Relaxed structures from a DFT study of Ge on In's site at the antiphase boundary on (110) in InAs (F-43m)

They can include metastable forms and reference structures, such as a clean host or a free molecule. Learned potentials proposed many of the starting structures, and made any amorphous part.

A guest at one site (As64GeIn63, charge +1), relaxed in r2SCAN:
128
Lattice="8.6396 -6.1091 0 8.6396 6.1091 0 0 0 34.6394" pbc="T T T"
As 4.331 -1.228 1.013
As 8.641 -1.24 1.01
As 12.95 -1.228 1.013
In 6.48 -2.767 1.062
In 10.801 -2.767 1.062
In 6.473 3.356 1.076
In 10.808 3.356 1.076
As 8.641 4.873 1.056
In 8.641 0.301 3.142
In 8.641 -5.802 3.193
As 6.465 -4.314 3.232
As 10.817 -4.314 3.232
In 4.358 0.291 3.164
In 12.924 0.29 3.164
As 6.502 1.851 3.265
As 10.78 1.851 3.265
As 4.362 -1.251 5.318
As 12.92 -1.251 5.318
As 8.641 -1.21 5.31
In 6.529 -2.776 5.37
In 10.753 -2.776 5.37
In 6.464 3.388 5.431
In 10.818 3.388 5.431
As 8.641 4.971 5.464
As 6.588 -4.488 7.515
As 10.694 -4.487 7.515
As 6.458 1.719 7.526
As 10.824 1.719 7.525
Ge 8.641 -5.963 7.585
In 4.311 0.097 7.577
In 8.641 0.141 7.579
In 12.97 0.097 7.577
In 8.641 4.471 9.645
As 6.521 -3.314 9.68
As 10.76 -3.314 9.68
In 4.358 -1.705 9.657
In 8.641 -1.674 9.662
In 12.923 -1.705 9.657
As 6.486 2.886 9.677
As 10.795 2.886 9.677
In 6.502 1.233 11.843
In 10.779 1.233 11.843
As 4.354 -0.312 11.902
As 8.64 -0.31 11.918
As 12.927 -0.312 11.902
In 2.186 1.199 11.85
In 15.095 1.199 11.85
As 8.641 5.823 11.895
As 6.478 -3.349 13.989
As 10.802 -3.349 13.989
As 6.473 2.777 13.99
As 10.807 2.777 13.99
In 4.331 -1.808 14.085
In 8.64 -1.825 14.086
In 12.949 -1.808 14.085
In 8.64 4.285 14.065
As 4.323 -0.284 16.229
As 8.64 -0.287 16.224
As 12.957 -0.284 16.229
In 2.161 1.238 16.168
In 6.482 1.243 16.166
In 10.798 1.243 16.166
In 15.119 1.238 16.168
As 8.64 5.821 16.207
As 6.481 -3.34 18.321
As 10.798 -3.34 18.321
As 6.48 2.771 18.321
As 10.799 2.771 18.321
In 4.322 -1.816 18.399
In 8.64 -1.813 18.399
In 12.958 -1.816 18.399
In 8.64 4.297 18.387
In 2.16 1.237 20.477
In 6.48 1.239 20.477
In 10.799 1.239 20.477
In 15.12 1.237 20.477
As 4.321 -0.287 20.559
As 8.64 -0.286 20.559
As 12.959 -0.287 20.558
As 8.64 5.821 20.552
As 6.48 -3.36 22.633
As 10.799 -3.36 22.633
As 6.48 2.751 22.633
As 10.8 2.751 22.633
In 4.321 -1.842 22.719
In 8.64 -1.842 22.719
In 12.959 -1.842 22.719
In 8.64 4.268 22.717
As 4.32 -0.193 24.852
As 8.64 -0.193 24.851
As 12.959 -0.193 24.852
In 2.16 1.382 24.898
In 6.48 1.384 24.898
In 10.8 1.384 24.898
In 15.119 1.382 24.898
As 8.64 5.915 24.854
In 6.481 -2.904 26.978
In 10.799 -2.904 26.978
As 4.321 -1.327 27.028
As 8.64 -1.327 27.028
As 12.959 -1.327 27.028
In 6.48 3.206 26.98
In 10.8 3.206 26.98
As 8.64 4.781 27.032
In 8.64 -5.79 29.167
As 6.481 -4.272 29.245
As 10.799 -4.272 29.245
In 4.321 0.322 29.158
In 8.64 0.324 29.157
In 12.959 0.322 29.158
As 6.48 1.841 29.248
As 10.8 1.841 29.248
As 4.323 -1.234 31.32
As 8.64 -1.231 31.321
As 12.958 -1.234 31.32
As 8.64 4.879 31.339
In 6.483 -2.759 31.397
In 10.798 -2.759 31.397
In 6.481 3.353 31.402
In 10.8 3.354 31.402
In 8.641 -5.819 33.507
In 4.326 0.295 33.477
In 8.641 0.296 33.48
In 12.955 0.295 33.477
As 6.48 -4.295 33.553
As 10.801 -4.295 33.553
As 6.482 1.825 33.563
As 10.799 1.825 33.563

A guest at one site (As64GeIn63, charge +1), relaxed in r2SCAN:
128
Lattice="8.6396 -6.1091 0 8.6396 6.1091 0 0 0 34.6394" pbc="T T T"
As 8.622 -1.259 1.006
As 12.977 -1.259 1.006
As 4.301 -1.211 1.031
As 8.659 4.898 1.031
In 6.445 -2.772 1.089
In 10.799 -2.746 1.1
In 6.515 3.337 1.089
In 10.799 3.347 1.066
In 8.689 0.251 3.148
In 12.909 0.251 3.148
In 8.623 -5.809 3.194
In 4.336 0.3 3.194
As 10.799 1.826 3.244
As 6.442 -4.331 3.252
As 6.517 1.778 3.252
As 10.799 -4.228 3.363
As 8.769 -1.322 5.315
As 12.83 -1.322 5.314
As 4.357 -1.242 5.319
As 8.603 4.867 5.319
In 6.514 -2.787 5.393
Ge 10.8 -2.762 5.385
In 6.446 3.322 5.393
In 10.799 3.375 5.397
As 10.8 -4.337 7.397
As 6.452 -4.413 7.514
As 6.507 1.696 7.514
As 10.8 1.735 7.525
In 8.63 -5.953 7.557
In 8.684 0.114 7.591
In 12.915 0.114 7.591
In 4.33 0.156 7.557
As 10.8 -3.251 9.622
As 6.444 -3.253 9.679
In 4.289 -1.651 9.666
In 8.62 -1.696 9.668
In 12.981 -1.696 9.668
As 6.517 2.856 9.679
As 10.8 2.85 9.709
In 8.672 4.458 9.666
In 2.161 1.214 11.813
In 6.495 1.223 11.839
In 10.801 1.198 11.85
In 15.106 1.222 11.839
As 4.328 -0.289 11.917
As 8.639 -0.317 11.915
As 12.962 -0.317 11.915
As 8.634 5.82 11.918
As 6.476 -3.339 13.99
As 10.801 -3.339 13.967
As 6.486 2.77 13.99
As 10.801 2.769 13.987
In 4.319 -1.812 14.084
In 8.638 -1.819 14.088
In 12.963 -1.819 14.088
In 8.643 4.297 14.084
As 4.321 -0.281 16.226
As 8.643 -0.285 16.228
As 12.959 -0.285 16.228
In 2.161 1.244 16.151
In 6.484 1.242 16.165
In 10.801 1.244 16.165
In 15.118 1.242 16.164
As 8.641 5.828 16.226
As 6.481 -3.337 18.321
As 10.801 -3.339 18.314
As 6.482 2.772 18.321
As 10.801 2.773 18.323
In 4.321 -1.81 18.397
In 8.642 -1.812 18.398
In 12.961 -1.812 18.398
In 8.642 4.299 18.397
In 2.162 1.242 20.473
In 6.482 1.242 20.476
In 10.801 1.241 20.477
In 15.12 1.242 20.476
As 4.322 -0.282 20.559
As 8.642 -0.284 20.56
As 12.961 -0.284 20.56
As 8.641 5.827 20.56
As 6.481 -3.355 22.635
As 10.801 -3.356 22.635
As 6.482 2.754 22.635
As 10.801 2.755 22.635
In 4.321 -1.837 22.718
In 8.641 -1.839 22.719
In 12.961 -1.839 22.719
In 8.642 4.272 22.718
As 4.321 -0.189 24.855
As 8.641 -0.191 24.855
As 12.96 -0.191 24.855
In 2.161 1.386 24.901
In 6.482 1.386 24.898
In 10.801 1.386 24.898
In 15.12 1.386 24.898
As 8.641 5.92 24.855
In 6.48 -2.902 26.981
In 10.8 -2.904 26.989
As 4.32 -1.324 27.032
As 8.641 -1.326 27.031
As 12.96 -1.326 27.031
In 6.482 3.207 26.981
In 10.8 3.208 26.979
As 8.641 4.785 27.032
In 8.64 -5.785 29.162
As 6.478 -4.27 29.25
In 4.32 0.324 29.162
In 8.642 0.323 29.159
In 12.958 0.323 29.159
As 6.482 1.839 29.25
As 10.8 1.843 29.249
As 10.8 -4.269 29.263
As 4.319 -1.228 31.329
As 8.64 -1.238 31.321
As 12.96 -1.238 31.321
As 8.641 4.881 31.329
In 6.476 -2.757 31.402
In 10.8 -2.761 31.425
In 6.484 3.353 31.402
In 10.8 3.352 31.405
In 8.633 -5.81 33.486
In 4.326 0.299 33.487
In 8.638 0.287 33.476
In 12.961 0.287 33.476
As 6.47 -4.285 33.564
As 10.799 -4.294 33.595
As 6.489 1.824 33.564
As 10.799 1.812 33.56

A guest at one site (As64GeIn63, charge +1), relaxed in r2SCAN:
128
Lattice="8.6396 -6.1091 0 8.6396 6.1091 0 0 0 34.6394" pbc="T T T"
As 4.353 -1.275 1.012
As 12.923 -1.275 1.012
As 8.638 -1.237 1.002
In 6.522 -2.808 1.066
In 10.754 -2.808 1.066
In 6.467 3.355 1.115
In 10.81 3.355 1.115
As 8.638 4.951 1.138
Ge 8.639 -5.839 3.171
As 6.599 -4.399 3.241
As 10.678 -4.399 3.241
In 4.296 0.235 3.156
In 12.981 0.236 3.156
In 8.639 0.282 3.152
As 6.451 1.795 3.247
As 10.826 1.795 3.247
As 8.639 4.963 5.199
As 4.36 -1.261 5.308
As 12.919 -1.261 5.308
As 8.639 -1.212 5.317
In 6.532 -2.782 5.41
In 10.747 -2.782 5.41
In 6.465 3.384 5.365
In 10.814 3.383 5.366
In 8.64 -5.963 7.545
As 6.466 -4.412 7.528
As 10.814 -4.413 7.528
As 6.501 1.75 7.506
As 10.78 1.749 7.506
In 4.36 0.137 7.574
In 8.64 0.148 7.596
In 12.921 0.137 7.573
In 8.641 4.417 9.634
As 6.482 -3.265 9.698
As 10.8 -3.264 9.697
In 4.334 -1.673 9.667
In 8.641 -1.685 9.666
In 12.949 -1.673 9.667
As 6.473 2.862 9.692
As 10.809 2.862 9.691
In 2.163 1.207 11.846
In 6.483 1.212 11.842
In 10.801 1.212 11.842
In 15.121 1.207 11.847
As 4.325 -0.306 11.921
As 8.642 -0.308 11.917
As 12.959 -0.306 11.921
As 8.642 5.8 11.888
As 6.485 -3.343 13.991
As 10.801 -3.343 13.991
As 6.483 2.769 13.989
As 10.802 2.769 13.989
In 4.325 -1.82 14.086
In 8.643 -1.816 14.086
In 12.961 -1.82 14.086
In 8.643 4.294 14.066
As 4.324 -0.284 16.228
As 8.643 -0.284 16.23
As 12.962 -0.284 16.228
In 2.163 1.24 16.164
In 6.484 1.243 16.163
In 10.802 1.242 16.163
In 15.123 1.24 16.164
As 8.643 5.822 16.217
As 6.483 -3.338 18.322
As 10.802 -3.338 18.322
As 6.482 2.773 18.322
As 10.803 2.773 18.322
In 4.324 -1.811 18.397
In 8.643 -1.812 18.397
In 12.961 -1.811 18.397
In 8.643 4.298 18.391
In 2.162 1.241 20.475
In 6.483 1.243 20.475
In 10.802 1.243 20.475
In 15.122 1.241 20.475
As 4.323 -0.282 20.561
As 8.642 -0.281 20.561
As 12.961 -0.282 20.561
As 8.642 5.826 20.558
As 6.482 -3.354 22.635
As 10.801 -3.354 22.635
As 6.482 2.757 22.635
As 10.802 2.757 22.635
In 4.323 -1.836 22.717
In 8.642 -1.836 22.717
In 12.96 -1.836 22.717
In 8.642 4.274 22.719
As 4.321 -0.188 24.856
As 8.641 -0.187 24.855
As 12.96 -0.188 24.856
In 2.161 1.387 24.896
In 6.481 1.389 24.896
In 10.801 1.389 24.896
In 15.121 1.387 24.896
As 8.641 5.92 24.864
In 6.482 -2.899 26.976
In 10.797 -2.899 26.976
As 4.322 -1.323 27.032
As 8.64 -1.319 27.032
As 12.958 -1.323 27.032
In 6.479 3.21 26.98
In 10.8 3.21 26.98
As 8.64 4.784 27.042
In 8.639 -5.789 29.179
As 6.479 -4.271 29.245
As 10.798 -4.271 29.245
In 4.323 0.328 29.156
In 8.639 0.329 29.159
In 12.954 0.328 29.156
As 6.48 1.849 29.255
As 10.798 1.849 29.255
As 4.328 -1.224 31.326
As 8.638 -1.236 31.321
As 12.948 -1.224 31.326
In 6.477 -2.761 31.394
In 10.799 -2.761 31.394
In 6.471 3.361 31.408
In 10.805 3.361 31.408
As 8.638 4.878 31.361
In 8.638 -5.796 33.51
As 6.46 -4.309 33.549
As 10.816 -4.309 33.549
In 4.353 0.288 33.494
In 8.638 0.296 33.471
In 12.923 0.288 33.494
As 6.499 1.848 33.579
As 10.777 1.847 33.579

A guest at one site (As64GeIn63, charge +1), relaxed in r2SCAN:
128
Lattice="8.6396 -6.1091 0 8.6396 6.1091 0 0 0 34.6394" pbc="T T T"
As 4.348 -1.264 1.005
As 8.76 -1.349 1.005
As 12.839 -1.349 1.004
As 8.611 4.845 1.005
In 6.502 -2.826 1.079
Ge 10.799 -2.785 1.055
In 6.457 3.283 1.079
In 10.799 3.331 1.08
In 8.629 -5.805 3.116
As 10.8 -4.214 3.097
In 4.331 0.304 3.117
As 6.443 -4.331 3.238
In 8.688 0.243 3.167
In 12.912 0.243 3.167
As 6.517 1.778 3.238
As 10.8 1.818 3.247
As 4.298 -1.185 5.291
As 8.627 -1.243 5.321
As 12.975 -1.243 5.32
As 8.665 4.925 5.291
In 6.444 -2.738 5.387
In 10.801 -2.732 5.375
In 6.518 3.372 5.387
In 10.801 3.379 5.411
As 6.471 -4.375 7.519
As 10.801 -4.398 7.499
As 6.492 1.734 7.519
As 10.801 1.725 7.523
In 8.63 -5.957 7.581
In 8.641 0.146 7.588
In 12.961 0.146 7.588
In 4.333 0.152 7.581
As 6.479 -3.249 9.699
As 10.802 -3.25 9.675
In 4.324 -1.67 9.665
In 8.641 -1.675 9.666
In 12.963 -1.675 9.666
As 6.485 2.861 9.699
As 10.802 2.863 9.697
In 8.64 4.439 9.665
In 2.163 1.22 11.833
In 6.485 1.215 11.845
In 10.802 1.218 11.844
In 15.12 1.215 11.845
As 4.322 -0.298 11.919
As 8.645 -0.302 11.92
As 12.96 -0.302 11.92
As 8.643 5.812 11.919
As 6.482 -3.335 13.993
As 10.802 -3.336 13.989
As 6.484 2.775 13.993
As 10.802 2.774 13.994
In 4.322 -1.81 14.084
In 8.643 -1.812 14.086
In 12.962 -1.812 14.086
In 8.643 4.299 14.084
As 4.323 -0.278 16.231
As 8.642 -0.279 16.232
As 12.962 -0.279 16.232
In 2.163 1.247 16.162
In 6.483 1.248 16.163
In 10.802 1.247 16.164
In 15.121 1.248 16.163
As 8.642 5.831 16.231
As 6.481 -3.333 18.326
As 10.802 -3.334 18.328
As 6.482 2.776 18.326
As 10.802 2.777 18.325
In 4.322 -1.806 18.396
In 8.642 -1.808 18.396
In 12.961 -1.808 18.396
In 8.642 4.303 18.396
In 2.161 1.245 20.48
In 6.482 1.245 20.475
In 10.801 1.244 20.474
In 15.12 1.245 20.475
As 4.321 -0.279 20.564
As 8.641 -0.28 20.564
As 12.96 -0.28 20.564
As 8.641 5.831 20.564
As 6.48 -3.353 22.638
As 10.8 -3.354 22.647
As 6.481 2.756 22.638
As 10.8 2.757 22.636
In 4.32 -1.835 22.716
In 8.64 -1.837 22.716
In 12.96 -1.837 22.716
In 8.64 4.274 22.716
As 4.32 -0.189 24.86
As 8.641 -0.192 24.858
As 12.957 -0.192 24.858
In 2.16 1.385 24.908
In 6.481 1.384 24.895
In 10.799 1.387 24.893
In 15.117 1.384 24.895
As 8.639 5.92 24.86
In 6.475 -2.902 26.975
In 10.799 -2.909 27.003
As 4.318 -1.322 27.037
As 8.638 -1.33 27.033
As 12.959 -1.33 27.033
In 6.483 3.207 26.975
In 10.799 3.207 26.977
As 8.639 4.787 27.037
In 8.63 -5.783 29.161
In 4.327 0.327 29.161
In 8.637 0.318 29.152
In 12.959 0.318 29.152
As 10.798 1.833 29.248
As 6.469 -4.263 29.252
As 10.798 -4.278 29.285
As 6.488 1.846 29.252
As 8.62 -1.257 31.312
As 12.976 -1.257 31.312
As 4.3 -1.21 31.34
As 8.657 4.899 31.34
In 6.444 -2.771 31.416
In 10.798 -2.74 31.422
In 6.513 3.339 31.416
In 10.798 3.35 31.393
In 8.625 -5.813 33.518
In 8.686 0.245 33.471
In 12.911 0.245 33.471
In 4.332 0.296 33.518
As 6.442 -4.334 33.563
As 6.515 1.775 33.562
As 10.798 1.818 33.553
As 10.798 -4.222 33.665
